Relaxed structures: MgS/MgS0.9375Te0.0625 on MgS0.875Te0.125(001)

Each layer is strained to the substrate's lattice, and an alloy is one quasirandom cell.

Bulk MgS0.9375Te0.0625, strained in its (001) plane (MgS0.9375Te0.0625), relaxed in r2SCAN+rVV10:
{"group": "C2", "cell": {"a": 11.496, "b": 11.496, "c": 11.238, "beta": 90.0}, "sites": [["Mg", "4c", 0.1242, 0.3742, 0.12], ["Mg", "4c", 0.1242, 0.1258, 0.88], ["Mg", "4c", 0.1245, 0.3745, 0.625], ["Mg", "4c", 0.1245, 0.1255, 0.375], ["Mg", "4c", 0.1248, 0.6252, 0.8753], ["Mg", "4c", 0.1248, 0.8748, 0.1247], ["Mg", "4c", 0.135, 0.885, 0.6394], ["Mg", "4c", 0.135, 0.615, 0.3606], ["S", "2a", 0, 0.25, 0], ["S", "2a", 0, 0.75, 0], ["S", "2b", 0, 0.25, 0.5], ["S", "4c", 0.0006, 0.496, 0.7551], ["S", "4c", 0.0006, 0.004, 0.2449], ["S", "4c", 0.246, 0.2506, 0.7551], ["S", "4c", 0.246, 0.2494, 0.2449], ["S", "4c", 0.25, 0.5, 0.999], ["S", "4c", 0.25, 0, 0.4998], ["Te", "2b", 0, 0.75, 0.5]]}

A superlattice of the two layers (48 Mg, 47 S and 1 Te atoms), relaxed in r2SCAN:
96
Lattice="8.1289 0 0 0 8.1289 0 0 0 33.3811" pbc="T T T"
Mg 0 4.087 0.703
Mg 4.064 4.072 0.669
Mg 0 8.107 0.703
Mg 4.064 8.122 0.669
S 2.042 4.072 2.067
S 6.087 4.072 2.067
S 2.042 8.121 2.067
S 6.087 8.121 2.067
Mg 2.035 2.032 3.44
Mg 6.094 2.032 3.44
Mg 2.039 6.097 3.456
Mg 6.09 6.097 3.456
S 0 2.032 4.82
S 4.065 2.032 4.827
S 0 6.097 4.828
S 4.065 6.097 4.841
Mg 0 0.002 6.207
Mg 4.065 0.004 6.213
Mg 0 4.062 6.207
Mg 4.065 4.061 6.213
S 2.031 0.001 7.591
S 6.098 0.001 7.591
S 2.031 4.063 7.591
S 6.098 4.063 7.591
Mg 2.031 2.032 8.974
Mg 6.098 2.032 8.974
Mg 2.032 6.097 8.971
Mg 6.097 6.097 8.971
S 0 2.032 10.355
S 4.065 2.032 10.353
S 0 6.097 10.352
S 4.065 6.097 10.352
Mg 0 -0.001 11.734
Mg 4.064 0 11.735
Mg 0 4.065 11.734
Mg 4.064 4.064 11.735
S 2.031 0.001 13.116
S 6.098 0.001 13.116
S 2.031 4.063 13.116
S 6.098 4.063 13.116
Mg 2.031 2.032 14.498
Mg 6.098 2.032 14.498
Mg 2.033 6.097 14.497
Mg 6.096 6.097 14.497
S 0 2.032 15.887
S 4.064 2.032 15.88
S 0 6.097 15.88
S 4.064 6.097 15.87
Mg 0 4.068 17.265
Mg 4.064 4.069 17.257
Mg 0 8.126 17.265
Mg 4.064 8.125 17.257
S 2.039 4.073 18.643
S 6.09 4.073 18.643
S 2.039 8.12 18.642
S 6.09 8.12 18.643
Mg 2.052 2.032 20.009
Mg 6.077 2.032 20.009
Mg 2.039 6.097 20.04
Mg 6.09 6.097 20.04
S 0 2.032 21.344
S 4.064 2.032 21.419
S 0 6.097 21.42
S 4.064 6.097 21.441
Mg 0 0.039 22.753
Mg 4.064 0.006 22.823
Mg 0 4.026 22.753
Mg 4.064 4.058 22.823
S 1.999 0.043 24.171
S 6.129 0.043 24.171
S 1.999 4.022 24.171
S 6.129 4.022 24.171
Mg 1.867 6.097 25.474
Mg 6.262 6.097 25.474
Mg 2.025 2.032 25.641
Mg 6.104 2.032 25.641
S 0 2.032 27.047
S 4.064 2.032 27.047
S 0 6.097 27.048
Te 4.064 6.097 27.049
Mg 0 0.008 28.453
Mg 0 4.057 28.453
Mg 4.064 0.167 28.622
Mg 4.064 3.898 28.622
S 1.989 0.034 29.924
S 6.14 0.034 29.924
S 1.989 4.031 29.924
S 6.14 4.031 29.924
Mg 1.991 2.032 31.342
Mg 6.138 2.032 31.342
Mg 2.025 6.097 31.27
Mg 6.103 6.097 31.27
S 4.064 6.097 32.649
S 4.064 2.032 32.672
S 0 6.097 32.672
S 0 2.032 32.753
